Relaxed structures: P63mc ZnO(0001)A on Pnma SrZnO2(001)

4 cells of ZnO(0001)A on 2 of SrZnO2(001), with [2-1-10] along [010]; the film is strained by +3.5% and +3.1% in the plane and −3.6% along its normal. The learned potential PET-MAD placed the film on the substrate, for up to three pairs of terminations. DFT then relaxed up to 6 Å on each side of the interface, with the rest of the substrate held and the rest of the film rigid, and the same atoms of each slab alone.

The interface (68 O, 16 Sr and 52 Zn atoms), relaxed in r2SCAN+rVV10:
136
Lattice="-6.6658 0 0 -3.3329 -5.7911 0 0 0 57.6" pbc="T T F"
O -4.166 -1.383 6.763
O -0.833 -1.383 6.763
Zn -5.832 -1.854 7.461
Zn -2.499 -1.854 7.461
Sr -7.499 -4.907 7.716
Sr -4.166 -4.907 7.716
O -5.834 -3.349 8.762
O -2.501 -3.349 8.762
O -5.834 -0.368 9.086
O -2.501 -0.368 9.086
Sr -7.499 -1.889 10.2
Sr -4.166 -1.889 10.2
Zn -9.165 -4.686 10.323
Zn -5.832 -4.686 10.323
O -7.498 -4.298 11.3
O -4.165 -4.298 11.3
O -5.833 -1.505 12.187
O -2.5 -1.505 12.187
Sr -5.833 -4.008 13.219
Sr -2.5 -4.008 13.219
Zn -4.166 -1.185 13.204
Zn -0.833 -1.185 13.204
O -7.499 -5.501 14.474
O -4.166 -5.501 14.474
O -7.499 -2.606 14.646
O -4.166 -2.606 14.646
Zn -7.499 -4.08 15.916
Zn -4.166 -4.08 15.916
Sr -5.833 -1.112 15.901
Sr -2.5 -1.112 15.901
O -9.165 -4.4 16.933
O -5.833 -4.4 16.933
O -4.166 -1.391 17.846
O -0.833 -1.391 17.846
Sr -7.499 -4.679 18.878
Sr -4.166 -4.679 18.878
Zn -5.833 -1.711 18.863
Zn -2.5 -1.711 18.863
O -5.833 -3.185 20.133
O -2.5 -3.185 20.133
O -5.833 -0.29 20.305
O -2.5 -0.29 20.305
Zn -9.165 -4.606 21.575
Zn -5.833 -4.606 21.575
Sr -7.499 -1.783 21.56
Sr -4.166 -1.783 21.56
O -7.499 -4.286 22.592
O -4.166 -4.286 22.592
O -5.826 -1.484 23.48
O -2.506 -1.484 23.481
Zn -4.167 -1.114 24.479
Zn -0.833 -1.118 24.475
Sr -5.852 -3.938 24.569
Sr -2.481 -3.938 24.568
O -7.499 -5.434 25.688
O -4.166 -5.426 25.764
O -7.5 -2.559 25.849
O -4.168 -2.533 26.066
Sr -5.826 -0.927 27.092
Sr -2.505 -0.932 27.089
Zn -4.169 -4.031 27.308
Zn -7.499 -3.588 27.575
O -9.166 -4.46 28.218
O -5.835 -4.465 28.218
O -7.498 -1.823 28.493
Zn -9.153 -4.476 30.15
Zn -5.851 -4.477 30.151
Zn -7.502 -1.657 30.336
O -4.169 -3.534 30.823
Zn -4.17 -1.604 30.773
O -7.502 -3.608 30.882
O -5.824 -0.613 30.851
O -2.514 -0.615 30.851
Zn -7.502 -3.566 32.817
Zn -4.17 -3.59 32.823
Zn -5.872 -0.614 32.845
Zn -2.467 -0.614 32.845
O -4.17 -1.617 33.309
O -9.176 -4.506 33.38
O -5.829 -4.506 33.38
O -7.502 -1.623 33.361
Zn -9.169 -4.511 35.344
Zn -5.836 -4.511 35.344
Zn -7.502 -1.615 35.344
Zn -4.169 -1.615 35.344
O -7.503 -3.541 35.858
O -4.17 -3.541 35.858
O -5.836 -0.646 35.858
O -2.503 -0.646 35.858
Zn -7.502 -3.545 37.852
Zn -4.169 -3.545 37.852
Zn -5.836 -0.649 37.852
Zn -2.503 -0.649 37.852
O -9.169 -4.514 38.367
O -5.836 -4.514 38.367
O -7.502 -1.618 38.367
O -4.169 -1.618 38.367
Zn -9.169 -4.511 40.36
Zn -5.836 -4.511 40.36
Zn -7.502 -1.615 40.36
Zn -4.169 -1.615 40.36
O -7.503 -3.541 40.875
O -4.17 -3.541 40.875
O -5.836 -0.646 40.875
O -2.503 -0.646 40.875
Zn -7.502 -3.545 42.869
Zn -4.169 -3.545 42.869
Zn -5.836 -0.649 42.869
Zn -2.503 -0.649 42.869
O -9.169 -4.514 43.383
O -5.836 -4.514 43.383
O -7.502 -1.618 43.383
O -4.169 -1.618 43.383
Zn -9.169 -4.511 45.377
Zn -5.836 -4.511 45.377
Zn -7.502 -1.615 45.377
Zn -4.169 -1.615 45.377
O -7.503 -3.541 45.891
O -4.17 -3.541 45.891
O -5.836 -0.646 45.891
O -2.503 -0.646 45.891
Zn -7.503 -3.543 47.869
Zn -4.168 -3.514 47.87
Zn -5.81 -0.662 47.87
Zn -2.528 -0.661 47.87
O -9.154 -4.502 48.418
O -5.849 -4.501 48.417
O -7.502 -1.631 48.416
O -4.168 -1.615 48.378
Zn -5.554 -4.669 50.353
Zn -2.78 -4.673 50.355
Zn -4.168 -1.614 50.43
Zn -0.839 -1.289 50.352
O -4.166 -3.507 50.843
O -5.806 -0.664 50.845
O -2.534 -0.659 50.847

The strained slab of P63mc ZnO(0001)A alone (36 O and 36 Zn atoms), relaxed in r2SCAN+rVV10:
72
Lattice="-6.6658 0 0 -3.3329 -5.7911 0 0 0 35.84" pbc="T T F"
O -2.503 -2.57 7.077
Zn -2.502 -4.296 8.089
Zn -3.995 -1.71 8.089
Zn -1.01 -1.71 8.089
O -5.837 -0.643 8.444
Zn -5.836 -4.508 8.705
O -7.453 -3.566 8.865
O -4.218 -3.565 8.863
O -2.503 -0.588 8.864
Zn -5.836 -0.646 10.502
Zn -7.533 -3.524 10.83
Zn -4.139 -3.524 10.83
Zn -2.503 -0.682 10.83
O -9.169 -4.555 11.265
O -5.836 -4.51 11.288
O -7.463 -1.591 11.266
O -4.209 -1.591 11.266
Zn -9.169 -4.513 13.257
Zn -5.836 -4.513 13.257
Zn -7.502 -1.617 13.257
Zn -4.169 -1.617 13.257
O -7.503 -3.543 13.771
O -4.17 -3.543 13.771
O -5.837 -0.648 13.771
O -2.504 -0.648 13.771
Zn -7.503 -3.546 15.765
Zn -4.17 -3.546 15.765
Zn -5.836 -0.651 15.765
Zn -2.503 -0.651 15.765
O -9.169 -4.516 16.28
O -5.836 -4.516 16.28
O -7.502 -1.62 16.28
O -4.169 -1.62 16.28
Zn -9.169 -4.513 18.273
Zn -5.836 -4.513 18.273
Zn -7.502 -1.617 18.273
Zn -4.169 -1.617 18.273
O -7.503 -3.543 18.787
O -4.17 -3.543 18.787
O -5.837 -0.648 18.787
O -2.504 -0.648 18.787
Zn -7.503 -3.546 20.781
Zn -4.17 -3.546 20.781
Zn -5.836 -0.651 20.781
Zn -2.503 -0.651 20.781
O -9.169 -4.516 21.296
O -5.836 -4.516 21.296
O -7.502 -1.62 21.296
O -4.169 -1.62 21.296
Zn -9.169 -4.513 23.289
Zn -5.836 -4.513 23.289
Zn -7.502 -1.617 23.289
Zn -4.169 -1.617 23.289
O -7.503 -3.543 23.803
O -4.17 -3.543 23.803
O -5.837 -0.648 23.803
O -2.504 -0.648 23.803
Zn -7.503 -3.545 25.782
Zn -4.169 -3.516 25.783
Zn -5.81 -0.664 25.783
Zn -2.528 -0.663 25.782
O -9.154 -4.504 26.33
O -5.849 -4.503 26.329
O -7.502 -1.633 26.329
O -4.168 -1.617 26.291
Zn -5.554 -4.671 28.266
Zn -2.78 -4.675 28.268
Zn -4.168 -1.616 28.343
Zn -0.839 -1.29 28.264
O -4.166 -3.509 28.755
O -5.806 -0.666 28.757
O -2.535 -0.66 28.759

The interface (68 O, 16 Sr and 52 Zn atoms), relaxed in r2SCAN+rVV10:
136
Lattice="-6.6658 0 0 -3.3329 -5.7911 0 0 0 57.6" pbc="T T F"
O -4.166 -1.383 6.579
O -0.833 -1.383 6.579
Zn -5.832 -1.854 7.277
Zn -2.499 -1.854 7.277
Sr -7.499 -4.907 7.532
Sr -4.166 -4.907 7.532
O -5.834 -3.349 8.578
O -2.501 -3.349 8.578
O -5.834 -0.368 8.902
O -2.501 -0.368 8.902
Sr -7.499 -1.889 10.017
Sr -4.166 -1.889 10.017
Zn -9.165 -4.686 10.14
Zn -5.832 -4.686 10.14
O -7.498 -4.298 11.116
O -4.165 -4.298 11.116
O -5.833 -1.505 12.003
O -2.5 -1.505 12.003
Sr -5.833 -4.008 13.035
Sr -2.5 -4.008 13.035
Zn -4.166 -1.185 13.021
Zn -0.833 -1.185 13.021
O -7.499 -5.501 14.29
O -4.166 -5.501 14.29
O -7.499 -2.606 14.462
O -4.166 -2.606 14.462
Zn -7.499 -4.08 15.732
Zn -4.166 -4.08 15.732
Sr -5.833 -1.112 15.717
Sr -2.5 -1.112 15.717
O -9.165 -4.4 16.749
O -5.833 -4.4 16.749
O -4.166 -1.391 17.662
O -0.833 -1.391 17.662
Sr -7.499 -4.679 18.694
Sr -4.166 -4.679 18.694
Zn -5.833 -1.711 18.68
Zn -2.5 -1.711 18.68
O -5.833 -3.185 19.949
O -2.5 -3.185 19.949
O -5.833 -0.29 20.121
O -2.5 -0.29 20.121
Zn -9.165 -4.606 21.391
Zn -5.833 -4.606 21.391
Sr -7.499 -1.783 21.377
Sr -4.166 -1.783 21.377
O -7.499 -4.286 22.408
O -4.166 -4.286 22.408
O -2.517 -1.541 23.336
O -5.818 -1.609 23.361
Sr -5.849 -4.042 24.301
Sr -2.489 -3.914 24.352
Zn -4.13 -1.252 24.441
Zn -0.874 -1.237 24.369
O -7.632 -5.452 25.446
O -4.072 -5.422 25.387
O -7.389 -2.614 25.833
O -4.236 -2.517 26.067
Sr -5.949 -0.94 26.839
Zn -7.364 -4.205 26.948
Zn -4.282 -4.247 26.924
O -5.818 -4.958 27.849
O -9.133 -4.326 27.789
Sr -3.094 -1.815 28.509
Zn -8.717 -4.675 29.666
Zn -5.27 -4.664 29.683
O -5.136 -0.833 29.922
O -6.999 -3.741 30.22
O -3.673 -3.673 30.174
Zn -6.736 -1.851 30.151
O -1.662 -0.8 30.15
Zn -5.062 -0.807 31.999
Zn -3.557 -3.682 32.087
Zn -1.854 -0.815 32.101
Zn -6.886 -3.775 32.208
O -8.563 -4.719 32.632
O -6.78 -1.788 32.574
O -5.204 -4.696 32.658
O -3.488 -1.771 32.654
Zn -8.509 -4.691 34.616
Zn -5.176 -4.691 34.616
Zn -6.842 -1.796 34.616
Zn -3.51 -1.796 34.616
O -6.843 -3.722 35.13
O -3.51 -3.722 35.13
O -5.177 -0.826 35.13
O -1.844 -0.826 35.13
Zn -6.843 -3.725 37.124
Zn -3.51 -3.725 37.124
Zn -5.176 -0.83 37.124
Zn -1.843 -0.83 37.124
O -8.509 -4.694 37.639
O -5.176 -4.694 37.639
O -6.842 -1.799 37.639
O -3.51 -1.799 37.639
Zn -8.509 -4.691 39.632
Zn -5.176 -4.691 39.632
Zn -6.842 -1.796 39.632
Zn -3.51 -1.796 39.632
O -6.843 -3.722 40.146
O -3.51 -3.722 40.146
O -5.177 -0.826 40.146
O -1.844 -0.826 40.146
Zn -6.843 -3.725 42.14
Zn -3.51 -3.725 42.14
Zn -5.176 -0.83 42.14
Zn -1.843 -0.83 42.14
O -8.509 -4.694 42.655
O -5.176 -4.694 42.655
O -6.842 -1.799 42.655
O -3.51 -1.799 42.655
Zn -8.509 -4.691 44.648
Zn -5.176 -4.691 44.648
Zn -6.842 -1.796 44.648
Zn -3.51 -1.796 44.648
O -6.843 -3.722 45.162
O -3.51 -3.722 45.162
O -5.177 -0.826 45.162
O -1.844 -0.826 45.162
Zn -5.176 -0.828 47.114
Zn -6.815 -3.74 47.155
Zn -3.536 -3.739 47.155
Zn -1.843 -0.798 47.155
O -8.508 -4.689 47.613
O -6.843 -1.797 47.614
O -3.508 -1.796 47.616
O -5.175 -4.691 47.848
Zn -8.508 -4.83 49.568
Zn -6.714 -1.718 49.569
Zn -3.633 -1.719 49.57
Zn -5.175 -4.689 49.886
O -5.173 -0.82 50.161
O -6.947 -3.658 50.256
O -3.404 -3.658 50.255
O -1.841 -0.949 50.258
Zn -1.841 -2.756 51.024

The strained slab of P63mc ZnO(0001)A alone (36 O and 36 Zn atoms), relaxed in r2SCAN+rVV10:
72
Lattice="-6.6658 0 0 -3.3329 -5.7911 0 0 0 34.56" pbc="T T F"
Zn -8.536 -4.695 6.739
Zn -5.163 -4.697 6.739
Zn -6.85 -1.766 6.738
O -3.517 -3.812 6.937
O -6.849 -3.716 6.905
O -5.267 -0.771 6.937
O -1.769 -0.774 6.936
Zn -3.518 -3.666 8.88
Zn -5.136 -0.851 8.878
Zn -1.899 -0.852 8.878
Zn -6.85 -3.719 9.013
O -8.513 -4.686 9.443
O -5.188 -4.686 9.443
O -6.851 -1.796 9.442
O -3.518 -1.793 9.487
Zn -8.517 -4.691 11.439
Zn -5.184 -4.691 11.439
Zn -6.851 -1.796 11.439
Zn -3.518 -1.796 11.439
O -6.851 -3.721 11.953
O -3.518 -3.721 11.953
O -5.185 -0.826 11.953
O -1.852 -0.826 11.953
Zn -6.851 -3.725 13.947
Zn -3.518 -3.725 13.947
Zn -5.184 -0.829 13.947
Zn -1.851 -0.829 13.947
O -8.517 -4.694 14.462
O -5.184 -4.694 14.462
O -6.851 -1.798 14.462
O -3.518 -1.798 14.462
Zn -8.517 -4.691 16.455
Zn -5.184 -4.691 16.455
Zn -6.851 -1.796 16.455
Zn -3.518 -1.796 16.455
O -6.851 -3.721 16.969
O -3.518 -3.721 16.969
O -5.185 -0.826 16.969
O -1.852 -0.826 16.969
Zn -6.851 -3.725 18.963
Zn -3.518 -3.725 18.963
Zn -5.184 -0.829 18.963
Zn -1.851 -0.829 18.963
O -8.517 -4.694 19.478
O -5.184 -4.694 19.478
O -6.851 -1.798 19.478
O -3.518 -1.798 19.478
Zn -8.517 -4.691 21.471
Zn -5.184 -4.691 21.471
Zn -6.851 -1.796 21.471
Zn -3.518 -1.796 21.471
O -6.851 -3.721 21.985
O -3.518 -3.721 21.985
O -5.185 -0.826 21.985
O -1.852 -0.826 21.985
Zn -5.184 -0.827 23.936
Zn -6.823 -3.74 23.977
Zn -3.545 -3.738 23.977
Zn -1.851 -0.797 23.978
O -8.517 -4.689 24.435
O -6.851 -1.796 24.437
O -3.516 -1.796 24.438
O -5.183 -4.691 24.67
Zn -8.516 -4.83 26.391
Zn -6.722 -1.717 26.391
Zn -3.641 -1.719 26.393
Zn -5.183 -4.688 26.708
O -5.181 -0.82 26.984
O -6.955 -3.658 27.078
O -3.412 -3.657 27.078
O -1.849 -0.948 27.08
Zn -1.849 -2.756 27.847
